Relaxed point defects in CuBe2GaTe4 (I-4)

Each is one defect in a periodic cell, named by the atoms that it adds and removes. Nearby atoms may have rearranged, and its site needn't be the most stable one. Unless it was free, the lattice is the bulk crystal's, which may come from another functional.

One Cu vacancy (Be32Cu15Ga16Te64, charge -1), relaxed in r2SCAN:
127
Lattice="0 -11.6853 -11.6417 -11.6853 0 -11.6417 11.6853 0 -11.6417" pbc="T T T"
Te -1.343 -10.205 -30.531
Te -4.344 -10.346 -27.694
Te 1.499 -10.349 -27.697
Te -1.498 -7.182 -27.695
Be 2.922 -11.684 -26.187
Ga -5.851 -8.773 -26.192
Ga 0.004 -8.764 -26.207
Be -2.914 -5.836 -26.181
Te -7.433 -10.252 -24.691
Te -1.581 -10.249 -24.698
Te 4.266 -10.25 -24.699
Te -4.261 -7.276 -24.698
Te 1.582 -7.276 -24.697
Te -1.576 -4.399 -24.702
Be -2.921 -8.761 -23.277
Be 2.924 -8.764 -23.281
Cu 0.001 -5.835 -23.293
Be -8.794 -8.781 -23.246
Be -2.891 -2.906 -23.246
Te -10.316 -10.15 -21.931
Te -4.421 -10.102 -21.87
Te 1.423 -10.102 -21.868
Te 7.278 -10.107 -21.868
Te -7.267 -7.426 -21.872
Te -1.422 -7.423 -21.868
Te 4.423 -7.427 -21.87
Te -4.419 -4.26 -21.871
Te 1.42 -4.248 -21.877
Te -1.369 -1.539 -21.931
Ga -2.923 -11.682 -20.378
Ga -8.802 -11.642 -20.421
Be -11.649 -8.793 -20.393
Be -5.849 -8.762 -20.362
Be -0.002 -8.763 -20.36
Be 5.851 -8.773 -20.368
Ga -8.762 -5.852 -20.378
Ga -2.925 -5.834 -20.377
Ga 2.912 -5.834 -20.394
Be -5.838 -2.924 -20.361
Be -0.037 -2.894 -20.39
Be 5.834 -2.913 -20.369
Ga -2.884 -0.047 -20.42
Te -7.186 -10.203 -18.884
Te -1.341 -10.199 -18.87
Te 4.502 -10.198 -18.873
Te -10.347 -7.333 -18.879
Te -4.501 -7.329 -18.876
Te 1.343 -7.328 -18.874
Te 7.185 -7.328 -18.877
Te -7.185 -4.357 -18.876
Te -1.339 -4.354 -18.878
Te 4.501 -4.357 -18.878
Te -4.5 -1.483 -18.881
Te 1.343 -1.482 -18.888
Be -5.843 -11.679 -17.459
Cu -8.761 -8.765 -17.478
Cu -2.923 -8.763 -17.465
Cu 2.916 -8.769 -17.464
Cu 8.772 -8.77 -17.48
Be -11.678 -5.842 -17.459
Be -5.843 -5.843 -17.459
Be -0.007 -5.844 -17.458
Be 5.843 -5.842 -17.459
Cu -2.923 -2.921 -17.477
Cu 2.916 -2.915 -17.479
Be -5.842 -0.007 -17.459
Be 0 0 -17.475
Te -7.34 -7.183 -16.051
Te -4.345 -4.503 -16.051
Te 1.499 -4.504 -16.053
Te -1.5 -1.337 -16.055
Te 4.345 -1.339 -16.051
Te -4.339 -10.351 -16.045
Te 1.494 -10.343 -16.039
Te -1.497 -7.183 -16.045
Te 4.345 -7.181 -16.049
Te -10.189 -4.503 -16.046
Te 7.341 -4.504 -16.049
Te -7.346 -1.335 -16.045
Ga -5.833 -8.762 -14.565
Ga -5.854 -2.925 -14.565
Ga -0.005 -2.923 -14.566
Be -2.892 -11.653 -14.514
Ga -0.047 -8.802 -14.523
Be 2.912 -5.85 -14.539
Be -8.761 -5.839 -14.547
Be -2.926 -5.848 -14.547
Ga -11.641 -2.886 -14.522
Ga 5.85 -2.913 -14.55
Be -8.795 -0.035 -14.515
Be -2.923 -0.002 -14.546
Te -4.26 -7.28 -13.055
Te 1.574 -7.288 -13.06
Te -7.426 -4.406 -13.054
Te -1.582 -4.409 -13.056
Te 4.26 -4.409 -13.055
Te -4.266 -1.435 -13.059
Te 1.58 -1.437 -13.057
Te -1.521 -10.315 -12.996
Te -10.166 -1.371 -12.996
Te 7.432 -1.434 -13.049
Be -2.899 -8.798 -11.678
Cu -5.842 -5.843 -11.655
Cu 0.001 -5.849 -11.652
Be -8.787 -2.888 -11.678
Cu 5.843 -5.843 -11.644
Be -2.925 -2.921 -11.64
Be 2.921 -2.924 -11.634
Cu -5.849 0 -11.65
Cu 0.001 0 -11.65
Cu 5.85 0.001 -11.648
Te -1.419 -7.438 -10.238
Te -4.421 -4.259 -10.228
Te 1.422 -4.262 -10.226
Te -7.277 -1.579 -10.229
Te -1.424 -1.584 -10.228
Te 4.421 -1.583 -10.228
Ga -2.911 -5.853 -8.753
Be 0.001 -2.922 -8.718
Ga 2.922 -0.004 -8.735
Te -1.343 -4.358 -7.234
Te -4.502 -1.487 -7.232
Te 1.339 -1.486 -7.228
Cu -2.915 -2.916 -5.823
Cu 2.923 -2.922 -5.825
Be -0.001 0 -5.8
Te -1.495 -1.344 -4.397

Cu in place of one Be atom (Be31Cu17Ga16Te64, charge -1), relaxed in r2SCAN:
128
Lattice="0 -11.6853 -11.6417 -11.6853 0 -11.6417 11.6853 0 -11.6417" pbc="T T T"
Te -1.377 -10.237 -30.468
Te -4.347 -10.351 -27.691
Te 1.494 -10.354 -27.701
Te -1.496 -7.179 -27.701
Be 8.764 -11.681 -26.186
Ga -5.842 -8.781 -26.206
Ga -0.001 -8.767 -26.218
Be -2.917 -5.848 -26.19
Be 2.92 -5.843 -26.187
Te -7.416 -10.253 -24.704
Te -1.58 -10.251 -24.699
Te 4.262 -10.255 -24.701
Te -4.266 -7.278 -24.701
Te 1.577 -7.281 -24.699
Te -1.583 -4.405 -24.699
Cu 5.845 -11.682 -23.286
Be -8.755 -8.791 -23.278
Be -2.925 -8.766 -23.283
Be 2.923 -8.765 -23.283
Cu -0.001 -5.842 -23.295
Be -2.921 -2.919 -23.276
Te -10.226 -10.142 -21.924
Te -4.424 -10.102 -21.87
Te 1.425 -10.105 -21.871
Te 7.273 -10.11 -21.86
Te -7.278 -7.423 -21.861
Te -1.426 -7.426 -21.872
Te 4.423 -7.428 -21.872
Te -4.423 -4.263 -21.873
Te 1.421 -4.258 -21.874
Te -1.432 -1.578 -21.873
Ga -8.769 -11.68 -20.429
Be -5.858 -8.765 -20.363
Be -0.001 -8.765 -20.365
Be 5.853 -8.766 -20.364
Cu 11.682 -8.771 -20.376
Ga -2.927 -5.842 -20.378
Ga 2.922 -5.841 -20.389
Be -5.846 -2.925 -20.364
Be -0.003 -2.909 -20.37
Be 5.842 -2.923 -20.369
Ga -8.779 -5.851 -20.337
Ga -2.911 0.001 -20.337
Te -7.194 -10.206 -18.884
Te -1.343 -10.202 -18.879
Te 4.503 -10.2 -18.875
Te -4.506 -7.331 -18.874
Te 1.34 -7.328 -18.878
Te 7.19 -7.327 -18.882
Te -1.343 -4.353 -18.879
Te 4.501 -4.357 -18.879
Te -7.17 -4.346 -18.878
Te -4.521 -1.503 -18.878
Te 1.34 -1.478 -18.89
Te -10.315 -7.297 -18.826
Be -5.85 -11.683 -17.47
Cu -8.755 -8.763 -17.463
Cu -2.924 -8.766 -17.471
Cu 2.922 -8.764 -17.472
Cu 8.753 -8.768 -17.464
Be -11.661 -5.833 -17.462
Be -5.846 -5.839 -17.457
Be -0.002 -5.84 -17.459
Be 5.848 -5.848 -17.47
Cu -2.928 -2.923 -17.472
Cu 2.912 -2.917 -17.485
Be -5.842 -0.007 -17.458
Be -0.027 -0.014 -17.463
Te -4.352 -10.349 -16.053
Te 1.496 -10.346 -16.051
Te -1.499 -7.183 -16.051
Te 4.349 -7.182 -16.052
Te 7.344 -4.506 -16.057
Te 4.339 -1.341 -16.055
Te -7.34 -7.183 -16.047
Te -10.186 -4.497 -16.045
Te -4.345 -4.508 -16.047
Te 1.497 -4.503 -16.05
Te -7.343 -1.338 -16.046
Te -1.502 -1.35 -16.045
Ga -5.847 -8.754 -14.564
Ga -11.672 -2.923 -14.56
Ga -5.844 -2.922 -14.559
Ga -0.017 -2.924 -14.559
Ga 5.841 -2.924 -14.565
Ga -0.003 -8.766 -14.549
Be 2.917 -5.852 -14.544
Be -2.925 -5.845 -14.541
Be -8.765 -0.001 -14.542
Be -2.923 -0.004 -14.546
Be 2.912 -0.001 -14.548
Te -4.274 -7.28 -13.062
Te -7.426 -4.41 -13.058
Te -1.584 -4.408 -13.057
Te 4.261 -4.412 -13.056
Te -10.106 -1.438 -13.058
Te -4.261 -1.435 -13.057
Te 1.58 -1.442 -13.056
Te 7.42 -1.435 -13.057
Te -1.589 -10.248 -13.05
Te 1.583 -7.284 -13.049
Cu -5.842 -5.839 -11.651
Cu -0.005 -5.837 -11.662
Cu -5.844 -0.004 -11.651
Cu 0.001 -0.003 -11.652
Be -2.936 -8.741 -11.636
Cu 5.835 -5.852 -11.644
Be -8.759 -2.919 -11.639
Be -2.928 -2.926 -11.638
Be 2.916 -2.93 -11.632
Te -1.461 -7.393 -10.283
Te 1.427 -4.27 -10.227
Te -4.436 -4.245 -10.228
Te -7.25 -1.601 -10.229
Te -1.422 -1.587 -10.232
Te 4.418 -1.586 -10.232
Ga -2.918 -5.856 -8.787
Be -0.001 -2.936 -8.726
Ga -2.925 -0.005 -8.747
Ga 2.923 -0.005 -8.735
Te -1.344 -4.369 -7.248
Te -4.502 -1.489 -7.236
Te 1.34 -1.492 -7.235
Cu -2.913 -2.929 -5.842
Cu 2.927 -2.923 -5.829
Be -0.001 -0.004 -5.817
Te -1.499 -1.343 -4.407
Cu -0.001 -0.011 -0.022
